Relaxed structures from a DFT study of an adlayer of OH on Si-terminated Mo5Si3(110)

They can include metastable forms and reference structures, such as a clean host or a free molecule. Learned potentials proposed many of the starting structures, and made any amorphous part.

A slab (H14Mo30O14Si24), relaxed in rev-vdW-DF2 with the first 21 atoms held:
82
Lattice="10.0396 0 0 -0.743 10.012 0 0 0 22.5" pbc="T T F"
Si 9.141 0.834 6
Si 7.344 2.503 6
Si 5.547 4.172 6
Si 3.75 5.84 6
Si 1.953 7.509 6
Si 0.156 9.178 6
Mo 6.842 0.161 7.01
Mo 1.4 1.508 7.01
Mo 3.248 3.498 7.01
Mo 7.846 4.845 7.01
Mo -0.346 6.835 7.01
Mo 4.251 8.183 7.01
Si 4.121 0.834 7.129
Si 0.527 4.172 7.129
Si 6.973 7.509 7.129
Mo 8.93 2.409 8.058
Mo 5.758 2.597 8.058
Mo 5.335 5.746 8.058
Mo 2.164 5.935 8.058
Mo 1.741 9.083 8.058
Mo 8.61 9.272 8.058
Si 7.454 0.856 9.337
Si 3.603 7.522 9.35
Mo 4.99 0.022 9.44
Si 0.759 0.788 9.378
Mo 3.223 1.668 9.423
Mo 1.403 3.352 9.399
Si 7.2 4.149 9.404
Si 3.919 4.198 9.37
Mo 9.666 5.009 9.427
Mo 7.865 6.686 9.387
Si 0.31 7.533 9.405
Mo 6.098 8.323 9.437
Mo 8.92 2.412 10.699
Mo 2.159 5.934 10.693
Mo 5.433 5.78 10.832
Mo 8.586 9.185 10.816
Mo 5.73 2.589 10.886
Mo 1.747 9.117 10.905
Mo 6.872 0.138 11.682
Mo 1.355 1.58 11.728
Mo 3.142 3.507 11.687
Mo 4.256 8.161 11.709
Mo 7.933 4.843 11.805
Mo -0.306 6.75 11.8
Si 4.089 0.881 11.891
Si 0.518 4.176 11.873
Si 7.023 7.471 11.885
Si 9.098 0.884 12.776
Si 5.403 4.204 12.794
Si 3.668 5.88 12.752
Si 0.093 9.269 12.812
Si 6.995 2.196 13.065
Si 2.303 7.963 13.175
O 5.159 9.211 13.288
O 2.264 2.584 13.421
O 8.681 5.958 13.452
O 4.107 0.964 13.63
O 7.987 3.495 13.572
O 0.436 4.166 13.646
O 1.078 6.83 13.572
O 6.909 7.593 13.585
H 2.956 1.978 13.829
H 8.952 3.411 13.835
H 5.79 8.598 13.782
H 1.174 3.541 13.947
H 9.303 5.394 13.971
H 1.335 5.979 14.002
H 7.568 6.98 14.005
H 3.863 0.102 14.097
O 3.347 5.789 14.41
O 9.109 1.043 14.498
H 5.596 1.286 14.494
O 5.493 4.317 14.476
O -0.016 9.075 14.49
O 6.427 1.82 14.62
O 2.575 8.718 14.653
H -0.612 9.785 14.849
H 8.219 1.02 14.918
H 5.845 3.497 14.903
H 4.016 5.222 14.865
H 1.695 8.864 15.081

A slab (H14Mo30O14Si24), relaxed in rev-vdW-DF2 with the first 21 atoms held:
82
Lattice="10.0396 0 0 -0.743 10.012 0 0 0 22.5" pbc="T T F"
Si 9.141 0.834 6
Si 7.344 2.503 6
Si 5.547 4.172 6
Si 3.75 5.84 6
Si 1.953 7.509 6
Si 0.156 9.178 6
Mo 6.842 0.161 7.01
Mo 1.4 1.508 7.01
Mo 3.248 3.498 7.01
Mo 7.846 4.845 7.01
Mo -0.346 6.835 7.01
Mo 4.251 8.183 7.01
Si 4.121 0.834 7.129
Si 0.527 4.172 7.129
Si 6.973 7.509 7.129
Mo 8.93 2.409 8.058
Mo 5.758 2.597 8.058
Mo 5.335 5.746 8.058
Mo 2.164 5.935 8.058
Mo 1.741 9.083 8.058
Mo 8.61 9.272 8.058
Si 0.805 0.819 9.349
Si 7.191 4.189 9.34
Mo 5.005 0.002 9.415
Si 7.493 0.863 9.362
Mo 3.248 1.671 9.431
Mo 1.429 3.371 9.412
Si 3.895 4.211 9.409
Mo -0.346 4.997 9.398
Mo 7.872 6.694 9.423
Si 0.316 7.527 9.403
Si 3.586 7.474 9.394
Mo 6.079 8.329 9.399
Mo 5.776 2.598 10.724
Mo 8.609 9.292 10.697
Mo 9.002 2.491 10.778
Mo 5.366 5.78 10.873
Mo 2.113 5.908 10.888
Mo 1.754 9.103 10.87
Mo 6.871 0.208 11.717
Mo 1.411 1.559 11.706
Mo 7.933 4.88 11.663
Mo 4.358 8.274 11.737
Mo 3.293 3.421 11.807
Mo -0.375 6.841 11.789
Si 6.999 7.568 11.842
Si 4.167 0.85 11.862
Si 0.574 4.189 11.898
Si 9.152 0.845 12.776
Si 7.38 2.562 12.786
Si 3.774 5.965 12.788
Si 2.116 7.617 12.834
Si 5.87 4.529 13.015
Si 0.488 9.55 13.128
O 2.264 2.474 13.422
O 8.757 5.755 13.36
O 5.238 9.282 13.427
O -0.482 8.188 13.487
O 4.074 0.805 13.556
O 4.673 3.421 13.585
O 0.555 4.207 13.607
O 7.098 7.667 13.614
H 9.419 5.152 13.819
H 8.588 8.155 13.799
H 4.816 0.259 13.934
H 2.886 1.814 13.86
H 5.925 8.69 13.851
H 1.177 3.517 13.961
H 7.02 6.779 14.057
H 4.155 3.794 14.335
O 9.061 0.724 14.48
O 7.425 2.754 14.469
O 6.249 5.246 14.545
O 3.682 5.696 14.496
O 1.911 7.589 14.51
O 1.607 0.013 14.7
H 9.94 0.629 14.926
H 7.927 2.009 14.885
H 4.575 5.761 14.918
H 2.511 6.902 14.893
H 6.842 4.612 15.009
H 1.263 9.261 15.172

A slab (H16Mo30O16Si24), relaxed in rev-vdW-DF2 with the first 21 atoms held:
86
Lattice="10.0396 0 0 -0.743 10.012 0 0 0 22.5" pbc="T T F"
Si 9.141 0.834 6
Si 7.344 2.503 6
Si 5.547 4.172 6
Si 3.75 5.84 6
Si 1.953 7.509 6
Si 0.156 9.178 6
Mo 6.842 0.161 7.01
Mo 1.4 1.508 7.01
Mo 3.248 3.498 7.01
Mo 7.846 4.845 7.01
Mo -0.346 6.835 7.01
Mo 4.251 8.183 7.01
Si 4.121 0.834 7.129
Si 0.527 4.172 7.129
Si 6.973 7.509 7.129
Mo 8.93 2.409 8.058
Mo 5.758 2.597 8.058
Mo 5.335 5.746 8.058
Mo 2.164 5.935 8.058
Mo 1.741 9.083 8.058
Mo 8.61 9.272 8.058
Si 0.801 0.824 9.342
Si 7.449 0.839 9.32
Si 3.654 7.498 9.347
Mo 5.004 0.008 9.409
Mo 3.235 1.668 9.427
Mo 1.413 3.376 9.397
Si 3.908 4.189 9.401
Si 7.184 4.171 9.392
Mo 9.663 4.998 9.409
Mo 7.871 6.673 9.388
Si 0.295 7.526 9.43
Mo 6.088 8.305 9.409
Mo 8.887 2.432 10.656
Mo 2.138 5.995 10.657
Mo 8.668 9.249 10.679
Mo 5.772 2.557 10.842
Mo 5.379 5.721 10.913
Mo 1.777 9.116 10.901
Mo 6.929 0.126 11.665
Mo 1.338 1.613 11.686
Mo 4.296 8.218 11.704
Si 4.125 0.89 11.809
Mo 3.089 3.611 11.756
Si 0.462 4.162 11.816
Mo 7.923 4.863 11.823
Si 7.034 7.502 11.777
Mo -0.349 6.796 11.898
Si 9.141 0.862 12.715
Si 5.459 4.05 12.761
Si 7.021 2.117 13.094
Si 4.267 6.24 13.148
Si 0.526 9.636 13.135
Si 2.355 7.936 13.195
O 5.194 9.25 13.326
O 2.259 2.517 13.389
O 1.224 6.656 13.374
O -0.545 8.341 13.42
O 4.101 0.936 13.506
O 7.991 3.456 13.549
O 8.661 5.878 13.5
O 7.107 7.744 13.534
O 0.387 4.083 13.608
O 3.076 5.014 13.625
H 1.594 5.783 13.678
H 8.511 8.373 13.682
H 2.9 1.879 13.825
H 8.974 3.398 13.78
H 5.84 8.651 13.799
H 4.826 0.391 13.907
H 1.118 3.444 13.883
H 9.305 5.316 13.997
H 7.393 6.899 13.965
H 3.47 4.457 14.34
O 9.055 0.87 14.435
O 5.304 4.003 14.469
O 1.557 0.139 14.714
O 6.465 1.721 14.666
O 4.857 6.612 14.687
O 2.64 8.289 14.827
H 9.929 0.796 14.893
H 5.686 3.164 14.864
H 5.201 5.814 15.14
H 3.499 7.934 15.142
H 7.247 1.385 15.156
H 1.48 9.596 15.185

A slab (H16Mo30O16Si24), relaxed in rev-vdW-DF2 with the first 21 atoms held:
86
Lattice="10.0396 0 0 -0.743 10.012 0 0 0 22.5" pbc="T T F"
Si 9.141 0.834 6
Si 7.344 2.503 6
Si 5.547 4.172 6
Si 3.75 5.84 6
Si 1.953 7.509 6
Si 0.156 9.178 6
Mo 6.842 0.161 7.01
Mo 1.4 1.508 7.01
Mo 3.248 3.498 7.01
Mo 7.846 4.845 7.01
Mo -0.346 6.835 7.01
Mo 4.251 8.183 7.01
Si 4.121 0.834 7.129
Si 0.527 4.172 7.129
Si 6.973 7.509 7.129
Mo 8.93 2.409 8.058
Mo 5.758 2.597 8.058
Mo 5.335 5.746 8.058
Mo 2.164 5.935 8.058
Mo 1.741 9.083 8.058
Mo 8.61 9.272 8.058
Si 7.497 0.824 9.346
Mo 7.878 6.67 9.337
Mo 6.087 8.336 9.349
Mo 5.019 0.022 9.426
Si 0.762 0.793 9.382
Mo 1.4 3.371 9.393
Si 3.89 4.178 9.395
Si 7.183 4.169 9.407
Mo -0.373 5.017 9.422
Si 3.66 7.508 9.359
Si 0.269 7.58 9.441
Mo 3.225 1.67 9.464
Mo 2.104 6 10.645
Mo 8.886 2.47 10.688
Mo 5.781 2.516 10.867
Mo 5.329 5.699 10.882
Mo 1.862 9.135 10.878
Mo 8.629 9.257 10.872
Si 6.975 7.463 11.542
Mo 6.92 0.08 11.715
Mo 1.324 1.667 11.699
Mo 3.048 3.661 11.748
Mo 4.349 8.193 11.739
Mo 7.868 4.913 11.85
Si 4.182 0.852 11.869
Si 0.433 4.226 11.867
Mo -0.402 6.801 11.867
Si 9.156 0.941 12.781
Si 5.382 4.012 12.751
O 9.302 8.58 12.886
Si 7.113 2.205 13.03
Si 0.561 9.637 13.06
Si 4.281 6.233 13.18
Si 2.347 7.921 13.172
O 2.256 2.553 13.401
O 5.337 9.131 13.368
O 8.465 6.114 13.503
O 1.073 6.803 13.484
O 4.075 0.867 13.576
O 7.947 3.584 13.639
O 0.35 4.184 13.663
O 3.03 5.097 13.652
H 2.932 1.92 13.796
H 8.945 3.572 13.844
H 1.353 5.908 13.81
H 1.06 3.535 13.944
H 4.945 0.957 14.046
H 5.998 8.659 13.986
H 9.031 5.596 14.116
O 5.212 3.934 14.448
H 3.382 4.521 14.373
O 9.082 0.864 14.496
O 6.445 1.716 14.57
O 5.041 6.571 14.613
H 7.659 7.489 14.552
O 0.726 9.926 14.703
H 5.661 3.135 14.844
O 2.689 8.238 14.808
H 7.853 9.003 14.847
H 9.969 0.752 14.926
O 7.224 8.262 14.98
H 3.634 8.44 14.952
H 7.15 1.271 15.086
H 5.382 5.779 15.072
H 1.485 9.442 15.118

A slab (H16Mo30O16Si24), relaxed in rev-vdW-DF2 with the first 21 atoms held:
86
Lattice="10.0396 0 0 -0.743 10.012 0 0 0 22.5" pbc="T T F"
Si 9.141 0.834 6
Si 7.344 2.503 6
Si 5.547 4.172 6
Si 3.75 5.84 6
Si 1.953 7.509 6
Si 0.156 9.178 6
Mo 6.842 0.161 7.01
Mo 1.4 1.508 7.01
Mo 3.248 3.498 7.01
Mo 7.846 4.845 7.01
Mo -0.346 6.835 7.01
Mo 4.251 8.183 7.01
Si 4.121 0.834 7.129
Si 0.527 4.172 7.129
Si 6.973 7.509 7.129
Mo 8.93 2.409 8.058
Mo 5.758 2.597 8.058
Mo 5.335 5.746 8.058
Mo 2.164 5.935 8.058
Mo 1.741 9.083 8.058
Mo 8.61 9.272 8.058
Si 7.44 0.853 9.346
Si 0.28 7.466 9.323
Mo 4.992 0.021 9.406
Si 0.749 0.82 9.372
Mo 3.229 1.68 9.429
Mo 1.428 3.354 9.373
Si 3.898 4.185 9.413
Si 7.199 4.16 9.377
Mo -0.366 4.981 9.408
Mo 7.847 6.684 9.404
Si 3.617 7.462 9.405
Mo 6.066 8.326 9.434
Mo 1.683 9.075 10.611
Mo 8.942 2.381 10.685
Mo 8.545 9.205 10.839
Mo 5.762 2.636 10.856
Mo 5.386 5.724 10.869
Mo 2.143 5.891 10.904
Mo 6.766 0.147 11.702
Mo 7.963 4.785 11.745
Mo -0.384 6.788 11.671
Mo 1.416 1.445 11.757
Mo 3.166 3.383 11.841
Si 0.546 4.082 11.791
Mo 4.117 8.346 11.752
Si 4.114 0.89 11.854
Si 6.919 7.463 11.861
Si 9.03 0.856 12.729
Si 3.817 6.025 12.714
Si 5.653 4.373 12.975
Si 6.983 2.193 13.115
Si -0.323 8.803 13.066
Si 1.547 7.006 13.186
O 8.772 5.9 13.338
O 2.112 2.476 13.445
O 5.147 9.241 13.401
O 0.369 4.053 13.545
O 0.801 10.006 13.479
O 4.049 0.927 13.611
O 8.09 3.42 13.559
O 6.849 7.49 13.605
O 2.672 8.302 13.566
H 9.117 3.402 13.716
H 1.729 9.7 13.687
O 4.298 3.619 13.765
H 9.469 5.355 13.797
H 5.797 8.573 13.787
H 2.723 1.866 13.935
H 1.105 3.466 13.912
H 4.79 0.367 13.971
H 6.615 6.589 14
H 4.513 2.712 14.113
H 3.198 8.011 14.349
O 9.16 1.093 14.408
O 6.278 5.048 14.433
O 3.893 6.218 14.389
H 8.221 8.008 14.454
O 6.323 1.897 14.642
H 7.167 4.668 14.593
O 9.075 8.511 14.606
O 1.194 6.532 14.752
H 9.374 0.251 14.877
H 3.893 5.401 14.922
H 0.383 6.985 15.07
H 7.016 1.918 15.327

A slab (H16Mo30O16Si24), relaxed in rev-vdW-DF2 with the first 21 atoms held:
86
Lattice="10.0396 0 0 -0.743 10.012 0 0 0 22.5" pbc="T T F"
Si 9.141 0.834 6
Si 7.344 2.503 6
Si 5.547 4.172 6
Si 3.75 5.84 6
Si 1.953 7.509 6
Si 0.156 9.178 6
Mo 6.842 0.161 7.01
Mo 1.4 1.508 7.01
Mo 3.248 3.498 7.01
Mo 7.846 4.845 7.01
Mo -0.346 6.835 7.01
Mo 4.251 8.183 7.01
Si 4.121 0.834 7.129
Si 0.527 4.172 7.129
Si 6.973 7.509 7.129
Mo 8.93 2.409 8.058
Mo 5.758 2.597 8.058
Mo 5.335 5.746 8.058
Mo 2.164 5.935 8.058
Mo 1.741 9.083 8.058
Mo 8.61 9.272 8.058
Si 0.802 0.796 9.336
Si 7.441 0.852 9.332
Mo 4.995 0.017 9.422
Mo 3.234 1.683 9.425
Mo 1.404 3.362 9.382
Si 3.911 4.178 9.417
Si 7.184 4.182 9.384
Mo -0.371 5.005 9.41
Mo 7.876 6.686 9.395
Si 0.335 7.51 9.442
Si 3.593 7.508 9.357
Mo 6.078 8.307 9.416
Mo 8.913 2.448 10.657
Mo 2.17 5.929 10.738
Mo 8.638 9.22 10.701
Mo 5.766 2.618 10.854
Mo 5.407 5.713 10.892
Mo 1.748 9.124 10.927
Mo 6.902 0.144 11.675
Mo 1.329 1.58 11.671
Mo 4.307 8.215 11.699
Si 4.117 0.899 11.831
Mo 3.184 3.463 11.832
Si 0.579 4.194 11.819
Mo 8.039 4.892 11.759
Si 6.998 7.481 11.816
Mo -0.284 6.835 11.921
Si 9.105 0.847 12.709
Si 3.734 5.993 12.759
Si 5.666 4.356 12.976
Si 7.004 2.188 13.095
Si 0.422 9.601 13.127
Si 2.345 7.992 13.175
O 5.181 9.251 13.337
O 2.117 2.451 13.406
O 8.128 3.425 13.474
O 8.764 5.863 13.457
O 1.238 6.68 13.512
O -0.598 8.288 13.534
O 4.118 0.956 13.558
O 0.433 4.094 13.591
O 7.005 7.618 13.584
H 9.127 3.373 13.688
O 4.343 3.531 13.749
H 8.455 8.227 13.784
H 5.84 8.635 13.779
H 4.796 0.323 13.928
H 2.646 1.785 13.915
H 1.161 3.458 13.897
H 9.435 5.249 13.869
H 4.482 2.553 13.951
H 6.849 6.727 14.014
O 9.014 0.865 14.424
O 6.279 5.081 14.399
H 0.755 6.834 14.354
O 3.711 5.956 14.456
O 6.435 1.879 14.648
O 1.513 0.151 14.691
H 7.087 4.613 14.687
H 3.851 5.061 14.825
O 2.674 8.419 14.788
H 9.882 0.801 14.891
H 7.162 1.469 15.159
H 3.173 7.67 15.184
H 1.456 9.625 15.154

A slab (H20Mo30O20Si24), relaxed in rev-vdW-DF2 with the first 21 atoms held:
94
Lattice="10.0396 0 0 -0.743 10.012 0 0 0 22.5" pbc="T T F"
Si 9.141 0.834 6
Si 7.344 2.503 6
Si 5.547 4.172 6
Si 3.75 5.84 6
Si 1.953 7.509 6
Si 0.156 9.178 6
Mo 6.842 0.161 7.01
Mo 1.4 1.508 7.01
Mo 3.248 3.498 7.01
Mo 7.846 4.845 7.01
Mo -0.346 6.835 7.01
Mo 4.251 8.183 7.01
Si 4.121 0.834 7.129
Si 0.527 4.172 7.129
Si 6.973 7.509 7.129
Mo 8.93 2.409 8.058
Mo 5.758 2.597 8.058
Mo 5.335 5.746 8.058
Mo 2.164 5.935 8.058
Mo 1.741 9.083 8.058
Mo 8.61 9.272 8.058
Si 0.751 0.834 9.402
Si 7.477 0.853 9.381
Mo 3.24 1.621 9.45
Mo 1.42 3.314 9.395
Si 3.846 4.198 9.38
Si 7.174 4.16 9.365
Mo 9.659 4.96 9.415
Mo 7.872 6.667 9.385
Si 0.271 7.51 9.385
Si 3.606 7.506 9.393
Mo 6.105 8.317 9.412
Mo 4.297 10.003 9.379
Mo 5.626 2.58 10.707
Mo 2.112 5.91 10.72
Mo 5.368 5.765 10.782
Mo 1.729 9.095 10.781
Mo 8.631 9.274 10.785
Mo 8.855 2.398 10.861
Mo 6.754 0.192 11.745
Si 0.533 4.032 11.721
Mo 7.874 4.931 11.694
Si 4.124 0.664 11.768
Mo 1.392 1.554 11.828
Mo 3.213 3.617 11.78
Mo -0.384 6.881 11.781
Si 7.034 7.495 11.805
Mo 4.29 8.155 11.772
O 5.069 3.227 12.717
O 1.503 6.547 12.707
Si 9.104 0.66 12.892
Si 7.808 2.88 13.182
Si 0.686 9.341 13.212
H 4.998 2.396 13.292
H 1.393 5.717 13.288
O 8.82 5.741 13.31
O 5.28 9.137 13.336
O 2.455 2.54 13.371
O 0.691 4.313 13.445
Si 4.455 6.23 13.396
O 4.193 0.953 13.458
O 7.111 7.577 13.544
O 6.712 1.6 13.583
O 3.259 4.968 13.568
O -0.42 8.088 13.572
O 0.206 1.73 13.706
H 3.152 1.876 13.726
Si 2.441 7.833 13.719
H 5.998 8.546 13.744
H 1.33 3.637 13.802
Si 6.032 4.501 13.791
H 9.48 5.136 13.755
H 8.658 8.205 13.832
H 4.277 0.136 14.099
H 7.218 6.733 14.081
H 7.021 1.047 14.34
H 3.519 4.389 14.331
O 8.579 0.006 14.412
H 0.806 1.268 14.388
O 8.422 3.2 14.74
O 1.506 0.004 14.826
H 9.359 2.924 14.774
O 3.177 8.997 14.924
O 5.131 3.656 15.023
O 6.9 5.419 15.045
O 4.702 6.798 15.002
O 1.82 6.903 15.006
H 9.184 0.182 15.157
H 3.984 8.536 15.249
H 7.725 4.937 15.272
H 1.615 9.804 15.275
H 5.517 6.442 15.423
H 5.434 3.938 15.902
H 2.187 7.188 15.857

A slab (H20Mo30O20Si24), relaxed in rev-vdW-DF2 with the first 21 atoms held:
94
Lattice="10.0396 0 0 -0.743 10.012 0 0 0 22.5" pbc="T T F"
Si 9.141 0.834 6
Si 7.344 2.503 6
Si 5.547 4.172 6
Si 3.75 5.84 6
Si 1.953 7.509 6
Si 0.156 9.178 6
Mo 6.842 0.161 7.01
Mo 1.4 1.508 7.01
Mo 3.248 3.498 7.01
Mo 7.846 4.845 7.01
Mo -0.346 6.835 7.01
Mo 4.251 8.183 7.01
Si 4.121 0.834 7.129
Si 0.527 4.172 7.129
Si 6.973 7.509 7.129
Mo 8.93 2.409 8.058
Mo 5.758 2.597 8.058
Mo 5.335 5.746 8.058
Mo 2.164 5.935 8.058
Mo 1.741 9.083 8.058
Mo 8.61 9.272 8.058
Si 0.75 0.826 9.401
Si 7.482 0.852 9.383
Mo 1.412 3.306 9.397
Si 3.836 4.185 9.37
Si 7.174 4.159 9.365
Mo 9.658 4.962 9.411
Mo 7.875 6.67 9.386
Si 0.275 7.517 9.388
Si 3.6 7.515 9.398
Mo 6.11 8.32 9.413
Mo 4.3 10.002 9.381
Mo 3.238 1.614 9.462
Mo 5.625 2.567 10.703
Mo 5.353 5.763 10.733
Mo 2.109 5.904 10.715
Mo 1.736 9.09 10.804
Mo 8.629 9.275 10.79
Mo 8.837 2.407 10.874
Si 0.524 4.036 11.723
Mo 7.871 4.934 11.693
Mo 6.751 0.187 11.751
Si 4.137 0.646 11.774
Mo 1.38 1.563 11.816
Mo 3.213 3.63 11.769
Mo -0.386 6.873 11.78
Si 7.028 7.483 11.812
Mo 4.3 8.121 11.791
O 5.072 3.241 12.675
O 1.507 6.537 12.702
Si 9.102 0.677 12.889
H 4.987 2.399 13.215
Si 7.781 2.899 13.216
Si 0.658 9.339 13.189
H 1.393 5.707 13.288
O 8.815 5.737 13.306
O 5.285 9.134 13.342
O 2.459 2.542 13.354
O 0.696 4.321 13.448
O 4.193 0.952 13.461
Si 4.501 6.212 13.47
O 3.28 4.964 13.583
O 7.118 7.584 13.553
O -0.428 8.079 13.567
O 6.695 1.616 13.659
O 0.208 1.739 13.707
H 3.149 1.861 13.699
Si 2.442 7.822 13.687
H 1.327 3.636 13.801
H 9.46 5.13 13.768
H 8.642 8.181 13.817
H 6.011 8.551 13.753
Si 6.082 4.549 13.932
H 4.251 0.113 14.108
H 7.229 6.759 14.129
H 7.119 1.015 14.328
H 3.506 4.365 14.337
O 8.567 0.027 14.414
H 0.808 1.271 14.381
H 9.373 2.934 14.778
O 8.437 3.214 14.755
O 0.76 10.008 14.797
O 3.163 9.012 14.899
O 1.81 6.922 14.986
H 5.357 2.699 15.117
O 5.243 3.665 15.149
O 6.94 5.521 15.108
O 4.669 6.836 15.067
H 9.163 0.204 15.165
H 3.959 8.539 15.242
H 1.605 9.775 15.25
H 7.69 5.011 15.475
H 5.437 6.446 15.545
H 2.203 7.178 15.835
